Relaxed point defects in SeBi2S2 (R-3m)

Each is one defect in a periodic cell, named by the atoms that it adds and removes. Nearby atoms may have rearranged, and its site needn't be the most stable one. Unless it was free, the lattice is the bulk crystal's, which may come from another functional.

One S vacancy (Bi20S19Se10, charge +2), relaxed in r2SCAN+rVV10:
49
Lattice="-10.163 3.5206 0 -4.0652 -4.6941 -9.4848 -6.0978 -5.8676 9.4848" pbc="T T T"
Bi -12.182 -2.342 -7.54
Bi -8.126 -2.312 -7.475
S -14.223 -3.486 -6.084
S -10.131 -3.498 -6.124
S -6.039 -3.505 -6.062
S -12.231 -0.012 -6.097
S -16.306 -4.714 -3.368
S -12.177 -4.681 -3.382
S -8.131 -4.747 -3.367
S -6.055 -1.129 -3.372
S -10.137 -1.227 -3.345
Bi -10.198 -5.916 -2.052
Bi -18.333 -5.928 -2.024
Bi -14.239 -5.864 -1.96
Bi -8.059 -2.342 -1.985
Bi -6.222 -5.964 -1.914
Bi -12.064 -2.414 -1.91
Bi -4.05 -2.195 -1.903
Bi -10.174 1.16 -1.948
Se -8.036 -6.987 -0.117
Se -10.262 -3.468 -0.118
Se -4.069 -0.099 -0.122
Se -16.238 -7.039 0.009
Se -12.191 -7.045 -0.027
Se -14.237 -3.538 0.036
Se -6.11 -3.525 0.018
Se -12.188 0.004 0.035
Se -8.132 -0.011 -0.02
Bi -10.2 -8.236 2.014
Bi -16.26 -4.715 1.978
Bi -12.194 -4.695 1.982
Bi -8.081 -4.686 2.039
Bi -14.205 -1.166 1.97
Bi -6.102 -1.188 1.981
Bi -2.004 -1.2 1.982
Bi -10.161 -1.134 2.001
S -14.237 -5.892 3.397
S -10.153 -5.861 3.368
S -6.126 -5.859 3.386
S -12.191 -2.348 3.373
S -8.113 -2.34 3.39
S -4.046 -2.336 3.362
S -6.093 -3.551 6.032
S -8.16 -7.027 6.127
S -14.274 -3.549 6.056
S -10.179 -3.495 6.084
Bi -12.228 -4.634 7.465
Bi -8.125 -4.641 7.455
Se -6.099 -5.864 9.465

One S vacancy (Bi20S19Se10, charge -2), relaxed in r2SCAN+rVV10:
49
Lattice="-10.163 3.5206 0 -4.0652 -4.6941 -9.4848 -6.0978 -5.8676 9.4848" pbc="T T T"
Bi -8.097 -2.389 -7.475
Bi -12.325 -2.428 -7.389
S -6.04 -3.57 -6.164
S -12.143 0.045 -6.17
S -10.225 -3.444 -6.068
S -14.064 -2.271 -4.258
S -10.134 -1.147 -3.453
S -16.295 -4.866 -3.403
S -12.083 -4.89 -3.375
S -8.086 -4.546 -3.421
S -6.143 -1.177 -3.338
Bi -5.711 -5.435 -2.36
Bi -12.297 -2.462 -2.353
Bi -18.241 -5.863 -1.971
Bi -14.329 -5.899 -1.957
Bi -8.193 -2.311 -1.961
Bi -10.224 1.167 -2.008
Bi -10.045 -5.883 -1.928
Bi -4.247 -2.521 -1.936
Se -14.24 -3.461 -0.129
Se -16.257 -7.058 0.043
Se -12.174 -7.067 -0.021
Se -8.069 -7.038 0.014
Se -10.181 -3.54 -0.047
Se -12.226 -0.007 -0.019
Se -10.172 3.467 0.048
Se -6.156 -3.406 0.106
Se -4.049 0.003 0.138
Se -8.132 0.052 0.078
Bi -10.112 -8.189 1.901
Bi -16.238 -4.672 1.912
Bi -12.228 -4.669 1.877
Bi -8.2 -4.667 1.946
Bi -1.906 -1.297 1.949
Bi -10.198 -1.017 1.947
Bi -14.249 -1.162 1.977
Bi -6.097 -1.167 2.02
S -14.186 -5.799 3.348
S -10.21 -5.849 3.33
S -12.182 -2.342 3.306
S -8.221 -2.31 3.338
S -6.12 -5.847 3.351
S -4.038 -2.366 3.382
S -8.168 -7.112 6.126
S -6.108 -3.598 6.135
S -14.209 -3.559 6.151
S -10.168 -3.611 6.16
Bi -8.119 -4.763 7.541
Bi -12.187 -4.728 7.575

One Se vacancy (Bi20S20Se9, charge +2), relaxed in r2SCAN+rVV10:
49
Lattice="-10.163 3.5206 0 -4.0652 -4.6941 -9.4848 -6.0978 -5.8676 9.4848" pbc="T T T"
Bi -8.139 -2.313 -7.564
Bi -12.251 -2.324 -7.455
S -6.135 -3.497 -6.072
S -10.336 -3.418 -6.143
S -14.239 -3.545 -6.047
S -12.191 0.021 -6.048
S -16.392 -4.792 -3.352
S -8.172 -4.67 -3.387
S -14.269 -1.206 -3.36
S -12.221 -4.694 -3.347
S -6.103 -1.181 -3.348
S -10.157 -1.021 -3.349
Bi -10.159 1.198 -2.051
Bi -18.311 -5.893 -2.035
Bi -6.165 -5.857 -1.984
Bi -10.169 -5.85 -1.984
Bi -4.055 -2.356 -1.987
Bi -14.192 -5.898 -1.916
Bi -12.241 -2.335 -1.941
Bi -8.121 -2.328 -1.941
Se -12.234 -7.056 -0.01
Se -8.145 -7.051 -0.005
Se -16.271 -7.035 0.007
Se -14.215 -3.519 -0.013
Se -10.162 -3.525 -0.005
Se -6.11 -3.53 0.003
Se -12.18 0.003 -0.004
Se -8.091 0.008 0.001
Se -4.054 -0.015 -0.017
Bi -12.205 -4.72 1.931
Bi -8.085 -4.715 1.931
Bi -6.135 -1.15 1.908
Bi -10.164 -8.249 2.041
Bi -16.269 -4.695 1.976
Bi -14.16 -1.196 1.975
Bi -10.154 -1.2 1.975
Bi -2.012 -1.157 2.025
S -10.168 -6.029 3.338
S -14.222 -5.867 3.339
S -8.104 -2.355 3.338
S -3.933 -2.258 3.34
S -6.056 -5.844 3.351
S -12.152 -2.379 3.377
S -8.132 -7.071 6.038
S -6.083 -3.505 6.037
S -14.189 -3.551 6.063
S -9.99 -3.632 6.137
Bi -8.073 -4.726 7.445
Bi -12.187 -4.736 7.557

One Se vacancy (Bi20S20Se9, charge -2), relaxed in r2SCAN+rVV10:
49
Lattice="-10.163 3.5206 0 -4.0652 -4.6941 -9.4848 -6.0978 -5.8676 9.4848" pbc="T T T"
Bi -5.851 -5.714 -7.516
Bi -8.195 -2.362 -7.547
Bi -12.445 -2.205 -7.521
S -10.187 -3.493 -6.191
S -14.236 -3.527 -6.023
S -6.116 -3.525 -6.019
S -12.177 -0.026 -6.021
S -6.103 -1.167 -3.368
S -16.274 -4.759 -3.314
S -12.192 -4.708 -3.344
S -8.153 -4.714 -3.34
S -14.241 -1.196 -3.34
S -10.188 -1.183 -3.332
Bi -14.251 -5.919 -1.953
Bi -10.184 -5.87 -1.959
Bi -4.092 -2.376 -1.951
Bi -12.166 -2.303 -1.978
Bi -8.172 -2.289 -1.972
Bi -10.155 1.5 -1.982
Bi -6.142 -5.962 -1.944
Se -16.296 -7.054 0.023
Se -12.148 -7.093 0.011
Se -8.149 -7.096 0.006
Se -14.257 -3.537 0.034
Se -10.164 -3.523 -0.005
Se -6.071 -3.51 -0.044
Se -12.18 0.048 -0.017
Se -8.181 0.045 -0.021
Se -4.025 0.002 -0.029
Bi -16.234 -4.67 1.939
Bi -10.141 -1.176 1.948
Bi -14.183 -1.091 1.937
Bi -6.071 -1.139 1.938
Bi -10.172 -8.566 1.968
Bi -12.149 -4.759 1.963
Bi -8.165 -4.746 1.971
S -10.139 -5.86 3.324
S -6.087 -5.853 3.331
S -12.174 -2.333 3.33
S -8.133 -2.341 3.332
S -4.059 -2.292 3.303
S -14.224 -5.88 3.355
S -8.148 -7.026 6.011
S -14.209 -3.524 6.012
S -6.084 -3.522 6.016
S -10.147 -3.551 6.178
Bi -7.854 -4.863 7.528
Bi -12.125 -4.684 7.531
Bi -14.464 -1.326 7.505

One Se vacancy (Bi20S20Se9, charge -1, atomic moments summing to 0.6 μB), relaxed in r2SCAN+rVV10:
49
Lattice="-10.163 3.5206 0 -4.0652 -4.6941 -9.4848 -6.0978 -5.8676 9.4848" pbc="T T T"
Bi -8.175 -2.349 -7.548
Bi -12.372 -2.245 -7.538
S -10.236 -3.464 -6.195
S -14.237 -3.519 -6.056
S -6.109 -3.53 -6.058
S -12.191 -0.017 -6.056
S -12.191 -4.699 -3.36
S -8.152 -4.709 -3.365
S -14.243 -1.198 -3.351
S -6.102 -1.17 -3.368
S -16.322 -4.776 -3.303
S -10.181 -1.113 -3.311
Bi -18.465 -5.98 -1.956
Bi -14.231 -5.903 -1.953
Bi -10.177 -5.864 -1.972
Bi -6.143 -5.928 -1.954
Bi -4.081 -2.372 -1.964
Bi -12.18 -2.309 -1.972
Bi -8.159 -2.305 -1.972
Bi -10.154 1.415 -1.956
Se -12.174 -7.071 0.005
Se -8.138 -7.076 0.005
Se -16.274 -7.049 0.014
Se -14.242 -3.535 0.019
Se -10.162 -3.525 -0.005
Se -6.084 -3.513 -0.03
Se -12.188 0.025 -0.014
Se -8.151 0.02 -0.014
Se -4.049 -0.002 -0.023
Bi -10.172 -8.468 1.947
Bi -14.182 -1.124 1.945
Bi -6.093 -1.148 1.944
Bi -1.858 -1.067 1.945
Bi -16.244 -4.678 1.954
Bi -12.165 -4.744 1.961
Bi -8.145 -4.74 1.964
Bi -10.147 -1.184 1.961
S -10.145 -5.934 3.302
S -6.083 -5.853 3.343
S -8.133 -2.351 3.35
S -4.003 -2.274 3.292
S -14.222 -5.879 3.358
S -12.173 -2.341 3.355
S -8.135 -7.033 6.047
S -14.217 -3.52 6.049
S -6.085 -3.531 6.047
S -10.091 -3.583 6.186
Bi -7.946 -4.809 7.532
Bi -12.148 -4.698 7.535

One Bi vacancy (Bi19S20Se10, charge -3), relaxed in r2SCAN+rVV10:
49
Lattice="-10.163 3.5206 0 -4.0652 -4.6941 -9.4848 -6.0978 -5.8676 9.4848" pbc="T T T"
Bi -12.219 -2.367 -7.56
Bi -8.135 -2.297 -7.533
S -10.155 -3.483 -6.152
S -6.114 -3.488 -6.154
S -12.227 -0.023 -6.165
S -14.238 -3.54 -6.122
S -16.246 -4.677 -3.381
S -12.189 -4.685 -3.377
S -8.13 -4.692 -3.355
S -14.249 -1.166 -3.367
S -10.208 -1.184 -3.356
S -6.092 -1.21 -3.366
Bi -18.307 -5.903 -2.007
Bi -10.16 -5.863 -1.988
Bi -6.075 -5.864 -1.936
Bi -14.238 -5.792 -1.927
Bi -8.061 -2.369 -1.896
Bi -4.065 -2.363 -1.926
Bi -12.185 -2.334 -1.935
Bi -10.229 1.108 -1.914
Se -8.114 0.017 -0.065
Se -16.27 -7.061 -0.046
Se -12.198 -7.056 -0.044
Se -8.135 -7.04 -0.02
Se -14.252 -3.533 -0.043
Se -10.181 -3.526 -0.036
Se -6.116 -3.526 -0.019
Se -12.181 -0.008 -0.025
Se -4.05 0.024 -0.012
Bi -10.179 -8.219 1.934
Bi -8.008 -4.758 2.028
Bi -16.242 -4.58 2.007
Bi -12.174 -4.563 2.015
Bi -10.198 -1.249 2.019
Bi -6.001 -1.242 2.004
Bi -2.129 -1.249 1.997
S -10.174 -5.887 3.334
S -6.153 -5.92 3.392
S -14.223 -5.815 3.384
S -12.066 -2.375 3.391
S -8.059 -2.363 3.383
S -4.055 -2.269 3.365
S -8.183 -7.086 6.124
S -10.13 -3.552 6.112
S -14.209 -3.509 6.08
S -6.094 -3.524 6.083
Bi -12.214 -4.674 7.482
Bi -8.155 -4.692 7.495
Se -16.228 -2.344 9.441

One interstitial S atom (Bi20S21Se10, charge -2), loosely relaxed in r2SCAN+rVV10:
51
Lattice="-10.163 3.5206 0 -4.0652 -4.6941 -9.4848 -6.0978 -5.8676 9.4848" pbc="T T T"
S -7.144 -2.968 -8.037
Bi -12.152 -2.314 -7.531
Bi -6.167 -5.563 -7.434
S -14.227 -3.537 -6.254
S -12.165 0.048 -6.205
S -10.327 -3.646 -6.081
Bi -7.813 -2.475 -5.62
S -5.362 -3.807 -5.515
S -12.217 -4.751 -3.485
S -7.925 -4.518 -3.46
S -16.374 -4.719 -3.433
S -14.084 -1.613 -3.365
S -10.072 -1.191 -3.414
S -6.158 -1.112 -3.428
Bi -10.183 -5.926 -2.159
Bi -4.032 -2.402 -2.202
Bi -14.215 -5.863 -2.052
Bi -6.056 -5.937 -2.015
Bi -10.16 1.198 -2.037
Bi -18.265 -5.896 -1.916
Bi -12.122 -2.457 -1.945
Bi -8.095 -2.33 -1.861
Se -4.226 -0.401 -0.362
Se -12.031 -6.74 -0.335
Se -16.226 -7.05 -0.082
Se -14.186 -3.496 -0.067
Se -12.243 0.012 -0.149
Se -8.137 0.068 -0.069
Se -8.187 -7.052 -0.033
Se -10.039 -3.594 -0.04
Se -6.089 -3.593 -0.039
Se -10.185 3.459 -0.014
Bi -10.169 -1.121 1.847
Bi -16.289 -4.717 1.862
Bi -12.199 -4.658 1.897
Bi -8.132 -4.746 1.884
Bi -6.113 -1.162 1.899
Bi -14.207 -1.125 1.907
Bi -10.436 -8.257 1.958
S -8.174 -2.344 3.247
S -10.242 -5.9 3.305
S -6.038 -5.882 3.266
S -14.205 -5.604 3.329
S -12.157 -2.293 3.289
S -4.119 -2.271 3.344
S -8.108 -6.939 6.053
S -6.215 -3.634 6.09
S -14.243 -3.475 6.09
S -10.133 -3.541 6.08
Bi -12.178 -4.64 7.506
Bi -8.17 -4.672 7.606

One interstitial Se atom (Bi20S20Se11, charge -2), loosely relaxed in r2SCAN+rVV10:
51
Lattice="-10.163 3.5206 0 -4.0652 -4.6941 -9.4848 -6.0978 -5.8676 9.4848" pbc="T T T"
Se -7.231 -2.924 -8.093
Bi -12.155 -2.311 -7.511
Bi -6.171 -5.583 -7.42
S -14.229 -3.549 -6.249
S -12.16 0.046 -6.188
S -10.351 -3.647 -6.044
S -5.38 -3.798 -5.518
Bi -7.848 -2.446 -5.544
S -12.226 -4.763 -3.495
S -16.376 -4.725 -3.427
S -7.896 -4.496 -3.449
S -14.088 -1.649 -3.379
S -10.054 -1.197 -3.408
S -6.162 -1.1 -3.43
Bi -4.019 -2.416 -2.268
Bi -10.166 -5.929 -2.207
Bi -6.048 -5.952 -2.005
Bi -14.209 -5.866 -2.048
Bi -12.118 -2.468 -1.954
Bi -10.154 1.2 -2.029
Bi -18.265 -5.899 -1.906
Bi -8.086 -2.327 -1.823
Se -11.989 -6.711 -0.366
Se -4.229 -0.458 -0.396
Se -12.248 -0.001 -0.171
Se -16.237 -7.039 -0.078
Se -14.18 -3.497 -0.066
Se -8.133 0.076 -0.061
Se -8.189 -7.048 -0.04
Se -10.039 -3.595 -0.049
Se -6.08 -3.596 -0.034
Se -10.186 3.45 -0.008
Bi -10.17 -1.122 1.832
Bi -16.293 -4.714 1.872
Bi -12.201 -4.658 1.904
Bi -8.13 -4.745 1.87
Bi -14.204 -1.128 1.909
Bi -6.112 -1.15 1.911
Bi -10.438 -8.246 1.959
S -8.172 -2.34 3.236
S -10.242 -5.895 3.305
S -6.039 -5.872 3.263
S -14.212 -5.572 3.348
S -12.149 -2.296 3.287
S -4.126 -2.278 3.355
S -8.087 -6.93 6.038
S -6.218 -3.649 6.082
S -14.234 -3.476 6.102
S -10.129 -3.545 6.085
Bi -12.168 -4.64 7.519
Bi -8.165 -4.679 7.603

One interstitial Se atom (Bi20S20Se11, charge -1, atomic moments summing to 0.7 μB), loosely relaxed in r2SCAN+rVV10:
51
Lattice="-10.163 3.5206 0 -4.0652 -4.6941 -9.4848 -6.0978 -5.8676 9.4848" pbc="T T T"
Se -7.076 -3.043 -7.806
Bi -12.141 -2.314 -7.576
S -14.161 -3.608 -6.213
S -12.084 0.047 -6.188
S -10.394 -3.626 -6.056
S -5.386 -3.89 -5.542
Bi -8.07 -2.349 -5.422
S -16.366 -4.697 -3.452
S -12.238 -4.734 -3.49
S -14.166 -1.476 -3.496
S -7.992 -4.517 -3.443
S -10.035 -1.181 -3.389
S -6.162 -1.155 -3.417
Bi -14.221 -5.874 -2.063
Bi -10.218 -5.928 -2.127
Bi -6.068 -5.922 -2.067
Bi -4.024 -2.355 -2.138
Bi -12.16 -2.439 -2.025
Bi -10.148 1.243 -2.02
Bi -18.267 -5.882 -1.936
Bi -8.092 -2.347 -1.789
Se -4.215 -0.264 -0.36
Se -12.092 -6.823 -0.329
Se -16.226 -7.067 -0.09
Se -10.129 -3.58 -0.078
Se -14.172 -3.484 -0.128
Se -12.233 0.026 -0.11
Se -8.114 0.07 -0.053
Se -8.208 -7.033 -0.043
Se -6.064 -3.56 -0.024
Se -0.04 -0.041 -0.032
Bi -16.272 -4.696 1.825
Bi -10.138 -1.173 1.845
Bi -12.199 -4.71 1.885
Bi -8.121 -4.727 1.875
Bi -14.187 -1.16 1.907
Bi -6.056 -1.15 1.884
Bi -10.273 -8.266 2.019
Bi -2.007 -1.089 2.078
S -6.083 -5.875 3.249
S -8.121 -2.337 3.234
S -10.213 -5.884 3.316
S -12.151 -2.346 3.274
S -4.094 -2.327 3.349
S -14.247 -5.554 3.36
S -8.104 -6.985 6.017
S -6.183 -3.604 6.047
S -10.14 -3.531 6.024
S -14.281 -3.441 6.071
Bi -8.152 -4.678 7.495
Bi -12.174 -4.638 7.457

One interstitial Bi atom (Bi21S20Se10, charge +3), relaxed in r2SCAN+rVV10:
51
Lattice="-10.163 3.5206 0 -4.0652 -4.6941 -9.4848 -6.0978 -5.8676 9.4848" pbc="T T T"
Bi -12.217 -2.458 -7.598
Bi -8.246 -2.219 -7.504
S -12.321 0.013 -6.373
S -6.026 -3.448 -6.341
S -14.183 -3.562 -6.085
S -10.187 -3.472 -6.094
Bi -4.059 -2.349 -4.748
S -16.318 -4.667 -3.471
S -12.215 -4.661 -3.438
S -8.112 -4.71 -3.444
S -10.133 -1.269 -3.414
S -14.197 -1.087 -3.185
S -5.959 -1.187 -3.121
Bi -18.335 -5.881 -2.078
Bi -10.188 -5.861 -2.078
Bi -14.294 -5.799 -2.078
Bi -6.156 -5.894 -2.02
Bi -12.096 -2.403 -1.964
Bi -10.044 1.045 -1.99
Bi -8.153 -2.454 -1.935
Bi -4.019 -2.33 -1.375
Se -12.297 -6.976 -0.129
Se -8.083 -6.99 -0.116
Se -10.186 3.431 -0.124
Se -16.281 -7.012 0.001
Se -14.268 -3.499 0.032
Se -10.113 -3.542 -0.046
Se -8.101 -0.03 -0.01
Se -6.138 -3.571 0.103
Se -12.086 -0.064 0.121
Se -4.033 0.091 0.116
Bi -10.206 -8.235 1.364
Bi -16.232 -4.589 1.925
Bi -8.066 -4.667 2.011
Bi -12.287 -4.637 1.955
Bi -1.972 -1.269 1.991
Bi -14.197 -1.179 2.066
Bi -10.092 -1.244 2.066
Bi -6.051 -1.163 2.067
S -10.184 -5.951 3.174
S -6.11 -5.854 3.432
S -14.248 -5.77 3.404
S -12.171 -2.38 3.427
S -4.026 -2.325 3.426
S -8.067 -2.375 3.461
S -6.129 -3.544 6.048
S -14.199 -3.571 6.083
S -10.198 -3.482 6.073
S -8.191 -7.112 6.33
Bi -8.181 -4.602 7.484
Bi -12.167 -4.581 7.586

S in place of one Bi atom (Bi19S21Se10, charge +1), loosely relaxed in r2SCAN+rVV10:
50
Lattice="-10.163 3.5206 0 -4.0652 -4.6941 -9.4848 -6.0978 -5.8676 9.4848" pbc="T T T"
Se -4.087 -4.715 -9.413
Bi -8.111 -2.431 -7.474
Bi -12.138 -2.313 -7.434
S -10.14 -3.584 -6.103
S -6.075 -3.568 -6.109
S -14.211 -3.501 -6.126
S -12.138 0.05 -6.1
S -12.194 -4.695 -3.373
S -8.121 -4.74 -3.383
S -14.224 -1.193 -3.385
S -10.196 -1.169 -3.372
S -6.097 -1.168 -3.388
S -16.259 -4.695 -3.341
Bi -18.274 -5.879 -1.989
Bi -10.164 -5.876 -1.97
Bi -8.097 -2.396 -1.956
Bi -4.087 -2.353 -1.977
Bi -12.203 -2.323 -2.018
Bi -10.221 1.141 -1.955
Bi -6.098 -5.873 -1.944
Bi -14.205 -5.801 -1.906
Se -6.102 -3.499 -0.054
Se -8.128 -7.047 0.011
Se -14.222 -3.543 -0.019
Se -10.121 -3.534 0.042
Se -12.185 0.017 -0.042
Se -4.063 -0.032 0.013
Se -16.254 -7.001 0.059
Se -12.189 -7 0.058
Se -8.139 -0.042 0.105
Bi -12.263 -4.751 1.897
Bi -16.177 -4.718 1.876
Bi -8.166 -4.617 1.881
Bi -6.157 -1.261 1.905
Bi -1.957 -1.191 1.863
Bi -10.204 -1.074 1.892
Bi -10.128 -8.208 2.026
S -14.239 -1.175 2.405
S -10.159 -5.815 3.33
S -5.691 -5.637 3.314
S -4.069 -2.807 3.308
S -8.19 -2.32 3.322
S -12.607 -2.106 3.305
S -14.214 -5.897 3.352
S -8.106 -7.018 6.091
S -14.184 -3.533 6.14
S -10.19 -3.55 6.097
S -6.123 -3.532 6.14
Bi -12.169 -4.688 7.465
Bi -8.161 -4.708 7.499

Se in place of one Bi atom (Bi19S20Se11, charge +1), loosely relaxed in r2SCAN+rVV10:
50
Lattice="-10.163 3.5206 0 -4.0652 -4.6941 -9.4848 -6.0978 -5.8676 9.4848" pbc="T T T"
Se -4.088 -4.709 -9.434
Bi -8.11 -2.413 -7.476
Bi -12.146 -2.324 -7.444
S -10.143 -3.567 -6.096
S -6.078 -3.559 -6.104
S -14.214 -3.501 -6.117
S -12.147 0.039 -6.092
S -12.202 -4.7 -3.364
S -8.127 -4.735 -3.383
S -14.222 -1.191 -3.376
S -10.17 -1.182 -3.367
S -6.095 -1.167 -3.38
S -16.263 -4.701 -3.348
Bi -18.281 -5.867 -1.977
Bi -10.167 -5.881 -1.967
Bi -8.115 -2.38 -1.966
Bi -12.206 -2.329 -2.001
Bi -4.078 -2.35 -1.972
Bi -10.195 1.155 -1.953
Bi -6.105 -5.873 -1.949
Bi -14.216 -5.837 -1.924
Se -16.258 -7.011 0.049
Se -12.189 -7.012 0.047
Se -8.127 -7.049 0.01
Se -14.218 -3.522 0.011
Se -10.127 -3.53 0.036
Se -6.078 -3.513 -0.017
Se -12.202 0.004 -0.009
Se -4.064 -0.022 0.011
Se -8.137 -0.033 0.08
Bi -16.196 -4.723 1.902
Bi -12.246 -4.745 1.918
Bi -8.157 -4.633 1.899
Bi -6.144 -1.238 1.922
Bi -1.97 -1.195 1.891
Bi -10.192 -1.092 1.911
Bi -10.134 -8.204 2.025
Se -14.238 -1.175 2.176
S -5.772 -5.681 3.298
S -4.066 -2.702 3.298
S -8.177 -2.329 3.334
S -12.519 -2.164 3.292
S -14.217 -5.892 3.361
S -10.148 -5.823 3.355
S -8.099 -7.02 6.1
S -14.212 -3.538 6.14
S -10.2 -3.529 6.097
S -6.117 -3.534 6.13
Bi -12.179 -4.693 7.482
Bi -8.151 -4.701 7.507

Bi in place of one S atom (Bi21S19Se10, charge -1), loosely relaxed in r2SCAN+rVV10:
50
Lattice="-10.163 3.5206 0 -4.0652 -4.6941 -9.4848 -6.0978 -5.8676 9.4848" pbc="T T T"
Bi -8.16 -2.357 -7.506
Bi -12.171 -2.35 -7.535
S -14.233 -3.528 -6.143
S -10.211 -3.521 -6.104
S -6.19 -3.545 -6.132
S -12.117 0.015 -6.125
Bi -14.232 -1.182 -3.966
S -12.186 -4.754 -3.372
S -16.283 -4.735 -3.361
S -8.181 -4.706 -3.374
S -10.109 -1.179 -3.386
S -6.126 -1.159 -3.371
Bi -12.182 -2.345 -2.062
Bi -14.232 -5.854 -1.955
Bi -6.103 -5.859 -2.049
Bi -4.076 -2.337 -2.039
Bi -10.184 1.172 -1.965
Bi -18.307 -5.865 -1.93
Bi -10.163 -5.865 -1.927
Bi -8.126 -2.359 -1.943
Se -16.284 -7.024 0
Se -14.188 -3.505 0.007
Se -6.078 -3.524 0.029
Se -12.172 -0.01 -0.011
Se -8.126 0.004 -0.005
Se -0.028 -0.009 0.013
Se -8.201 -7.097 0.097
Se -12.209 -7.038 0.053
Se -10.061 -3.566 0.079
Se -4.079 0.098 0.066
Bi -10.168 -1.215 1.942
Bi -2.072 -1.187 1.926
Bi -10.125 -8.179 1.973
Bi -12.189 -4.686 1.983
Bi -8.125 -4.687 1.98
Bi -16.18 -4.648 1.964
Bi -14.214 -1.177 1.966
Bi -6.097 -1.198 1.972
S -10.154 -5.864 3.405
S -6.013 -5.863 3.396
S -14.191 -5.801 3.395
S -12.167 -2.328 3.383
S -8.122 -2.341 3.385
S -4.076 -2.348 3.383
S -8.121 -7.001 6.117
S -14.229 -3.509 6.142
S -10.165 -3.507 6.132
S -6.114 -3.514 6.145
Bi -12.207 -4.683 7.531
Bi -8.141 -4.675 7.553
